Relaxed crystal structures

Ta2N (P4/nmm), relaxed in r2SCAN:
{"group": "P4/nmm", "origin": 2, "cell": {"a": 3.135, "c": 8.005}, "sites": [["Ta", "2c", 0.25, 0.25, 0.161], ["Ta", "2c", 0.25, 0.25, 0.6028], ["N", "2c", 0.25, 0.25, 0.8817]]}
